MgPt5Al2 (I4/mmm)

The starting structure is a guess, made by putting other elements into another crystal's structure, and relaxing or resizing it with learned potentials.

How was it computed?
Our DFT code relaxed the cell in r2SCAN, with our DFT code's soft PAW datasets, plane waves to 500 eV, Gaussian smearing of 0.1 eV. That geometry also served for the hybrid HSE12 (our DFT code). A copy was also relaxed with PBEsol (our DFT code) and the machine-learned potential MACE-MPA-0.

Computing times, on virtual CPUs of a shared Intel Xeon server
Method | k-points | One run
r2SCAN (our DFT code) | 9×9×9 | 73 s on 1 CPU
r2SCAN (VASP) | 9×9×9 | not given
PBEsol (our DFT code) | 9×9×9 | 55 s on 1 CPU
r2SCAN+D3(BJ)-ATM (our DFT code) | 9×9×9 | 93 s on 1 CPU
HSE06 (our DFT code) | 9×9×9 | 60 s on 12 CPUs
HSE12 (our DFT code) | 9×9×9 | 65 s on 12 CPUs
MACE-MPA-0 | n/a | under 1 s on 1 CPU
One run is the wall time to compute the 8-atom cell from scratch, at fixed geometry with those k-points, plus any analysis of its bands, orbitals and charges, which differs between methods.

HSE12 tends to make a metal's bands too wide and its moments too large, so a GGA is often nearer to measurement. HSE12 is a refit of the screened hybrid HSE06, with more exact exchange. The density of states is a broadened average over interpolated bands, and can be 20% or more from the value at the Fermi level itself.

Where are the atoms?
{"space_group": "I4/mmm (No. 139)", "abc_angstrom": [4.031, 4.031, 14.595], "angles": [90, 90, 90], "sites": [["Mg", "2a", 0, 0, 0], ["Al", "4e", 0, 0, 0.2509], ["Pt", "2b", 0, 0, 0.5], ["Pt", "8g", 0, 0.5, 0.1394]]}

What does the calculation predict?
Property | Method and value
Formation energy (eV/atom) | r2SCAN gives −0.922, PBEsol gives −0.858, MACE-MPA-0 gives −0.882
Volume per atom (Å³) | r2SCAN gives 14.82, PBEsol gives 14.66, MACE-MPA-0 gives 15.05
Bulk modulus (GPa) | PBEsol gives 201, MACE-MPA-0 gives 172
Density of states at E_F (states/eV per atom) | r2SCAN gives 0.29, PBEsol gives 0.32, HSE12 gives 0.21
Shear modulus (GPa) | PBEsol gives 80, MACE-MPA-0 gives 70
Debye temperature from elasticity (K) | PBEsol gives 315, MACE-MPA-0 gives 297
Highest phonon at Γ (cm⁻¹) | PBEsol gives 362, MACE-MPA-0 gives 309

It has no band gap in r2SCAN. It has none in HSE06 or HSE12 either.

What is known of its stability?
At 0 K, PBEsol finds no imaginary vibration at the zone centre.